Relaxed surfaces of BeZn3Se4 (I-42m)

Miller indices refer to the conventional cell with roughly a = 5.5 Å, c = 11.0 Å. A slab's termination, or an adsorbate's site, needn't be the most stable one. Unless it was free, the lattice is the bulk crystal's, which may come from another functional.

A (102) slab (6 Be, 24 Se and 18 Zn atoms), relaxed in r2SCAN+rVV10:
48
Lattice="5.4856 0 0 0 15.4895 0 0 0 23.8663" pbc="T T F"
Se 1.353 3.9 6.759
Se 1.406 7.91 6.854
Se 1.453 11.475 6.864
Se 1.17 15.466 6.988
Zn 2.43 1.919 7.508
Zn 2.442 5.876 7.475
Be 2.439 9.681 7.525
Zn 2.432 13.532 7.506
Zn 0.136 3.875 8.857
Zn 0.102 7.756 8.902
Se 4.091 9.693 8.928
Zn 0.097 11.615 8.868
Be 0.076 15.48 8.918
Se 4.286 1.836 9.018
Se 4.265 13.653 9.022
Se 4.14 5.798 9.144
Se 1.36 0.007 10.808
Se 1.523 3.977 10.9
Se 1.529 7.627 10.925
Zn 2.841 1.936 10.995
Be 2.83 5.799 10.99
Zn 2.82 9.684 11.016
Se 1.329 11.598 11.017
Zn 2.82 13.535 11.011
Se 4.071 5.808 12.849
Zn 0.077 3.871 12.856
Zn 0.077 7.722 12.85
Se 4.272 9.779 12.942
Be 0.087 11.608 12.876
Zn 0.098 15.471 12.871
Se 4.265 13.429 12.967
Se 4.103 1.909 13.058
Se 1.397 11.608 14.722
Se 1.543 0.081 14.848
Se 1.522 3.754 14.845
Be 2.819 1.926 14.948
Se 1.348 7.713 14.939
Zn 2.84 5.791 14.998
Zn 2.844 9.65 14.964
Zn 2.879 13.531 15.009
Be 5.182 7.726 16.341
Zn 5.175 3.874 16.36
Zn 5.185 11.531 16.391
Zn 5.173 15.487 16.358
Se 3.913 1.941 16.878
Se 4.196 5.931 17.002
Se 4.149 9.496 17.012
Se 4.095 13.506 17.107

A (001) slab (3 Be, 12 Se and 9 Zn atoms), relaxed in r2SCAN+rVV10:
24
Lattice="5.4856 0 0 0 5.4856 0 0 0 30.3415" pbc="T T F"
Zn 0 2.743 8.017
Se 4.014 1.082 8.236
Se 1.472 4.403 8.236
Be 0 0 9.613
Zn 2.743 2.743 9.601
Se 1.27 1.302 10.946
Se 4.216 4.184 10.946
Zn 2.743 0 12.38
Zn 0 2.743 12.422
Se 4.022 1.452 13.858
Se 1.464 4.033 13.858
Zn 0 0 15.171
Be 2.743 2.743 15.171
Se 1.464 1.452 16.484
Se 4.022 4.033 16.484
Zn 0 2.743 17.92
Zn 2.743 0 17.962
Se 4.216 1.302 19.396
Se 1.27 4.184 19.396
Be 0 0 20.729
Zn 2.743 2.743 20.74
Se 1.472 1.082 22.106
Se 4.014 4.403 22.106
Zn 0 2.743 22.324

A (110) slab (5 Be, 20 Se and 15 Zn atoms), relaxed in r2SCAN+rVV10 with the first 16 atoms held:
40
Lattice="6.7034 0 0 -2.2144 6.3271 0 0 0 31.5297" pbc="T T F"
Se -1.164 5.582 12.654
Zn 3.352 0 12.788
Zn -1.107 3.164 12.788
Se 3.295 2.418 12.923
Zn 0 0 14.728
Se 0.149 2.437 14.728
Be 2.244 3.164 14.728
Se 2.238 5.381 14.728
Se 3.295 2.418 16.533
Zn 3.352 0 16.667
Zn -1.107 3.164 16.667
Se -1.164 5.582 16.802
Be 0 0 18.607
Se -0.007 2.217 18.607
Zn 2.244 3.164 18.607
Se 2.394 5.601 18.607
Se 0.072 2.493 6.714
Se 2.16 5.435 6.714
Zn 6.393 0.22 7.343
Be 1.94 3.379 7.36
Zn -1.078 3.154 8.749
Zn 1.156 6.303 8.749
Se 3.297 2.417 8.757
Se -1.143 5.567 9.035
Be 6.694 0.006 10.845
Se -0.031 2.249 10.796
Se 2.356 5.613 10.796
Zn 2.24 3.167 10.852
Zn 3.361 0.005 20.55
Zn 5.595 3.154 20.55
Se -1.165 5.583 20.462
Se 3.281 2.428 20.707
Se 0.129 2.417 22.521
Se 2.25 5.406 22.521
Be 2.248 3.161 22.602
Zn -2.175 6.299 22.616
Zn 3.024 0.207 24.035
Zn 5.293 3.405 24.035
Se 3.164 2.511 24.513
Se -1.239 5.635 24.762

A (102) slab (9 Be, 36 Se and 27 Zn atoms), relaxed in r2SCAN+rVV10 with the first 24 atoms held:
72
Lattice="5.4856 0 0 0 15.4895 0 0 0 29.6749" pbc="T T F"
Se 4.019 5.808 12.779
Zn 0 3.859 12.901
Zn 0 7.732 12.901
Se 4.209 9.791 12.89
Be 0 11.604 12.901
Se 4.209 13.418 12.913
Zn 0 15.477 12.901
Se 4.019 1.911 13.024
Se 1.276 11.61 14.715
Se 1.467 0.103 14.826
Be 2.743 1.917 14.837
Se 1.467 3.73 14.849
Zn 2.743 5.789 14.837
Zn 2.743 9.661 14.837
Zn 2.743 13.534 14.837
Se 1.276 7.713 14.96
Se 4.019 1.922 16.651
Zn 0 3.846 16.774
Se 4.209 5.905 16.762
Be 0 7.719 16.774
Se 4.209 9.532 16.785
Zn 0 11.591 16.774
Zn 0 15.464 16.774
Se 4.019 13.515 16.896
Se 1.259 3.897 6.752
Se 1.315 7.911 6.85
Se 1.373 11.474 6.861
Se 1.085 15.467 6.983
Zn 2.35 1.92 7.491
Zn 2.352 5.874 7.454
Be 2.361 9.677 7.506
Zn 2.351 13.535 7.491
Zn 0.054 3.876 8.86
Zn 0.022 7.755 8.908
Se 4.013 9.693 8.903
Zn 0.023 11.614 8.873
Be 5.481 15.482 8.915
Se 4.203 1.836 9.003
Se 4.187 13.653 9
Se 4.052 5.798 9.116
Se 1.265 0.007 10.814
Se 1.431 3.979 10.908
Be 2.741 5.799 10.95
Se 1.44 7.628 10.938
Zn 2.744 1.936 10.964
Zn 2.735 9.682 10.977
Se 1.25 11.597 11.022
Zn 2.733 13.538 10.975
Zn 2.744 1.897 18.711
Zn 2.733 5.785 18.7
Se 1.25 7.726 18.652
Zn 2.735 9.641 18.698
Se 1.44 11.695 18.736
Be 2.741 13.524 18.725
Se 1.431 15.344 18.767
Se 1.265 3.826 18.861
Se 4.052 13.525 20.558
Se 4.203 1.998 20.671
Se 4.187 5.67 20.675
Be 5.481 3.841 20.76
Zn 0.023 7.709 20.802
Se 4.013 9.63 20.772
Zn 0.022 11.568 20.767
Zn 0.054 15.447 20.815
Zn 2.35 1.913 22.184
Zn 2.351 5.788 22.183
Be 2.361 9.646 22.169
Zn 2.352 13.449 22.221
Se 1.085 3.856 22.692
Se 1.373 7.848 22.814
Se 1.315 11.412 22.825
Se 1.259 15.425 22.923
